Relaxed surfaces of OIn27Bi25 (P1)

Miller indices refer to the conventional cell with roughly a = 17.6 Å, b = 17.4 Å, c = 5.2 Å, alpha = 90.0°, beta = 89.8°, gamma = 89.7°. A slab's termination, or an adsorbate's site, needn't be the most stable one. Unless it was free, the lattice is the bulk crystal's, which may come from another functional.

A (001) slab (50 Bi, 54 In and 2 O atoms), relaxed in RPBE with the first 66 atoms held:
106
Lattice="18.0227 0 0 0.2417 18.3675 0 0 0 23.7211" pbc="T T F"
Bi 1.538 7.156 6.147
Bi 16.7 11.103 6.089
Bi 11.151 1.454 6.21
Bi 4.203 2.89 6.205
Bi 15.37 4.255 6.206
Bi 8.385 5.639 6.203
Bi 12.538 8.404 6.187
Bi 5.732 9.899 6.183
Bi 9.792 12.713 6.188
Bi 2.976 14.003 6.207
Bi 13.89 15.418 6.183
Bi 7.125 17.02 6.208
In 18.068 17.521 6.693
O 0.269 1.176 7.113
In 0.775 12.469 7.875
In 15.28 13.142 7.879
In 9 0.05 8.026
In 2.884 5.079 8.007
In 17.486 5.731 7.982
In 13.938 6.309 8.044
In 7.067 7.789 8.014
In 3.619 8.54 8.015
In 14.622 9.761 8.036
In 11.177 10.556 7.975
In 4.377 11.981 8.032
In 11.843 14.089 8.038
In 8.49 14.871 8.033
In 5.077 15.604 8.025
In 12.635 17.699 8.044
In 5.56 0.78 8.067
In 2.156 1.687 8.13
In 13.26 2.82 8.068
In 9.768 3.557 8.055
In 6.305 4.273 8.069
In 10.472 7.027 8.058
In 18.131 9.126 8.063
In 7.76 11.326 8.058
In 16.77 2.372 8.168
In 15.651 16.422 8.414
In 1.792 15.598 8.492
Bi 14.836 0.67 9.947
Bi 7.705 2.142 10.024
Bi 11.865 4.932 10.041
Bi 4.991 6.428 10.002
Bi 16.024 7.743 10.014
Bi 9.118 9.201 10.01
Bi 2.251 10.612 9.994
Bi 13.208 11.959 9.973
Bi 6.355 13.511 10.006
Bi 17.361 14.395 10.02
Bi 10.614 16.293 10.002
Bi 3.483 17.761 9.955
Bi 0.845 3.806 10.071
Bi 1.546 7.185 11.219
Bi 12.551 8.447 11.242
Bi 5.722 9.963 11.248
Bi 16.7 11.177 11.161
Bi 2.932 14.117 11.225
Bi 13.993 15.494 11.223
In 18.209 17.857 11.15
Bi 11.168 1.443 11.292
Bi 4.217 2.904 11.301
Bi 15.355 4.248 11.295
Bi 8.41 5.675 11.274
Bi 9.81 12.772 11.254
Bi 7.136 17.037 11.273
O 0.312 1.315 12.253
In 0.789 12.601 13.114
In 15.351 13.29 13.139
In 9.019 0.057 13.222
In 5.563 0.761 13.244
In 13.24 2.843 13.242
In 2.896 5.093 13.23
In 17.448 5.766 13.183
In 13.952 6.345 13.234
In 7.057 7.819 13.226
In 3.637 8.538 13.232
In 0.129 9.187 13.232
In 14.618 9.841 13.222
In 11.188 10.587 13.186
In 4.335 12.004 13.232
In 11.887 14.098 13.231
In 8.496 14.915 13.223
In 5.045 15.623 13.159
In 16.026 16.785 13.206
In 12.728 17.698 13.208
In 9.771 3.552 13.258
In 6.324 4.283 13.251
In 10.488 7.064 13.261
In 7.773 11.36 13.257
In 1.637 16.042 13.298
In 2.143 1.693 13.389
In 16.797 2.364 13.402
Bi 14.767 0.699 14.977
Bi 2.215 10.642 15.042
Bi 13.279 11.995 15.034
Bi 6.354 13.526 15.033
Bi 17.46 14.713 14.983
Bi 10.661 16.293 15.04
Bi 3.555 17.736 14.991
Bi 7.665 2.143 15.085
Bi 11.869 4.953 15.09
Bi 4.989 6.424 15.084
Bi 16.043 7.802 15.062
Bi 9.127 9.223 15.069
Bi 0.818 3.797 15.204

A (001) slab with H added as an adsorbate (50 Bi, 1 H, 54 In and 2 O atoms), relaxed in RPBE with the first 66 atoms held:
107
Lattice="18.0227 0 0 0.2417 18.3675 0 0 0 23.7211" pbc="T T F"
Bi 0.815 3.794 6.021
Bi 7.664 2.143 6.136
Bi 11.868 4.955 6.131
Bi 4.988 6.424 6.138
Bi 14.766 0.701 6.246
Bi 16.043 7.802 6.159
Bi 9.126 9.225 6.152
Bi 2.214 10.641 6.178
Bi 13.279 11.996 6.187
Bi 6.353 13.526 6.188
Bi 17.461 14.714 6.239
Bi 10.66 16.293 6.179
Bi 3.552 17.74 6.23
In 2.136 1.692 7.842
In 16.794 2.364 7.827
In 1.639 16.044 7.922
In 9.019 0.057 7.999
In 5.561 0.761 7.977
In 13.239 2.844 7.979
In 9.771 3.551 7.963
In 6.324 4.283 7.97
In 2.894 5.092 7.992
In 17.448 5.765 8.037
In 13.952 6.346 7.986
In 10.488 7.064 7.959
In 7.057 7.819 7.995
In 3.636 8.537 7.989
In 0.129 9.187 7.988
In 14.618 9.842 7.998
In 11.188 10.588 8.035
In 7.773 11.361 7.963
In 4.335 12.003 7.989
In 11.887 14.1 7.99
In 8.497 14.916 7.997
In 16.026 16.785 8.015
In 12.727 17.697 8.013
In 0.789 12.6 8.105
In 15.352 13.29 8.082
In 5.043 15.626 8.061
O 0.305 1.318 8.983
Bi 11.168 1.443 9.929
Bi 4.217 2.904 9.92
Bi 15.355 4.248 9.926
Bi 8.41 5.675 9.947
Bi 7.136 17.037 9.948
Bi 1.546 7.185 10.003
Bi 12.551 8.447 9.979
Bi 5.722 9.963 9.973
Bi 9.81 12.772 9.967
Bi 2.932 14.117 9.996
Bi 13.993 15.494 9.999
Bi 16.7 11.177 10.061
In 18.209 17.857 10.071
Bi 7.705 2.142 11.197
Bi 0.845 3.806 11.15
Bi 11.865 4.932 11.18
Bi 4.991 6.428 11.219
Bi 16.024 7.743 11.207
Bi 9.118 9.201 11.212
Bi 2.251 10.612 11.227
Bi 13.208 11.959 11.248
Bi 6.355 13.511 11.215
Bi 17.361 14.395 11.201
Bi 10.614 16.293 11.219
Bi 14.836 0.67 11.274
Bi 3.483 17.761 11.266
In 1.844 15.566 12.674
In 15.572 16.399 12.739
In 2.275 1.748 12.993
In 16.691 2.465 12.956
In 6.322 4.289 13.148
In 9.005 0.051 13.194
In 5.598 0.774 13.164
In 13.227 2.83 13.16
In 9.76 3.565 13.169
In 2.893 5.12 13.221
In 17.492 5.767 13.247
In 13.928 6.327 13.173
In 10.472 7.032 13.165
In 7.066 7.794 13.207
In 3.625 8.555 13.207
In 18.129 9.14 13.155
In 14.617 9.762 13.186
In 11.174 10.559 13.245
In 7.76 11.325 13.163
In 4.379 11.982 13.189
In 11.837 14.083 13.182
In 8.497 14.865 13.186
In 5.098 15.604 13.206
In 12.612 17.706 13.19
In 15.278 13.131 13.343
In 0.77 12.467 13.35
O 0.261 1.087 14.287
In 17.993 17.193 14.57
Bi 11.141 1.461 15.026
Bi 4.215 2.906 15.017
Bi 15.369 4.267 15.015
Bi 8.391 5.649 15.026
Bi 12.534 8.413 15.039
Bi 5.731 9.903 15.045
Bi 9.789 12.71 15.039
Bi 2.969 14.016 15.013
Bi 13.892 15.419 15.035
Bi 7.139 17.013 15.027
Bi 1.541 7.18 15.085
Bi 16.696 11.1 15.139
H 0.336 1.522 15.157

A (001) slab with OH added as an adsorbate (50 Bi, 1 H, 54 In and 3 O atoms), relaxed in RPBE with the first 66 atoms held:
108
Lattice="18.0227 0 0 0.2417 18.3675 0 0 0 23.7211" pbc="T T F"
Bi 0.815 3.794 6.021
Bi 7.664 2.143 6.136
Bi 11.868 4.955 6.131
Bi 4.988 6.424 6.138
Bi 14.766 0.701 6.246
Bi 16.043 7.802 6.159
Bi 9.126 9.225 6.152
Bi 2.214 10.641 6.178
Bi 13.279 11.996 6.187
Bi 6.353 13.526 6.188
Bi 17.461 14.714 6.239
Bi 10.66 16.293 6.179
Bi 3.552 17.74 6.23
In 2.136 1.692 7.842
In 16.794 2.364 7.827
In 1.639 16.044 7.922
In 9.019 0.057 7.999
In 5.561 0.761 7.977
In 13.239 2.844 7.979
In 9.771 3.551 7.963
In 6.324 4.283 7.97
In 2.894 5.092 7.992
In 17.448 5.765 8.037
In 13.952 6.346 7.986
In 10.488 7.064 7.959
In 7.057 7.819 7.995
In 3.636 8.537 7.989
In 0.129 9.187 7.988
In 14.618 9.842 7.998
In 11.188 10.588 8.035
In 7.773 11.361 7.963
In 4.335 12.003 7.989
In 11.887 14.1 7.99
In 8.497 14.916 7.997
In 16.026 16.785 8.015
In 12.727 17.697 8.013
In 0.789 12.6 8.105
In 15.352 13.29 8.082
In 5.043 15.626 8.061
O 0.305 1.318 8.983
Bi 11.168 1.443 9.929
Bi 4.217 2.904 9.92
Bi 15.355 4.248 9.926
Bi 8.41 5.675 9.947
Bi 7.136 17.037 9.948
Bi 1.546 7.185 10.003
Bi 12.551 8.447 9.979
Bi 5.722 9.963 9.973
Bi 9.81 12.772 9.967
Bi 2.932 14.117 9.996
Bi 13.993 15.494 9.999
Bi 16.7 11.177 10.061
In 18.209 17.857 10.071
Bi 7.705 2.142 11.197
Bi 0.845 3.806 11.15
Bi 11.865 4.932 11.18
Bi 4.991 6.428 11.219
Bi 16.024 7.743 11.207
Bi 9.118 9.201 11.212
Bi 2.251 10.612 11.227
Bi 13.208 11.959 11.248
Bi 6.355 13.511 11.215
Bi 17.361 14.395 11.201
Bi 10.614 16.293 11.219
Bi 14.836 0.67 11.274
Bi 3.483 17.761 11.266
In 1.604 15.795 12.876
In 15.962 16.554 12.993
In 5.554 0.781 13.148
In 2.144 1.685 13.114
In 16.783 2.357 13.079
In 13.277 2.818 13.149
In 9.019 0.042 13.199
In 9.779 3.548 13.174
In 6.311 4.273 13.151
In 2.882 5.077 13.22
In 17.484 5.732 13.238
In 13.94 6.316 13.175
In 10.477 7.033 13.162
In 7.063 7.799 13.21
In 3.618 8.547 13.206
In 18.127 9.15 13.161
In 14.635 9.788 13.186
In 11.176 10.569 13.245
In 7.762 11.341 13.162
In 4.352 12.018 13.206
In 11.883 14.12 13.198
In 8.48 14.882 13.182
In 5.014 15.606 13.188
In 12.719 17.672 13.157
In 0.792 12.521 13.327
In 15.291 13.213 13.32
O 0.288 1.255 14.171
In 18.113 17.636 14.88
Bi 11.175 1.43 14.991
Bi 4.216 2.898 15.016
Bi 15.369 4.266 15.015
Bi 8.389 5.645 15.013
Bi 12.543 8.418 15.026
Bi 5.726 9.924 15.034
Bi 9.81 12.737 15.023
Bi 2.942 14.057 15.024
Bi 13.957 15.461 15.042
Bi 7.106 17.018 14.993
Bi 1.534 7.166 15.068
Bi 16.707 11.151 15.111
O 0.283 17.737 16.921
H 0.272 0.281 17.171
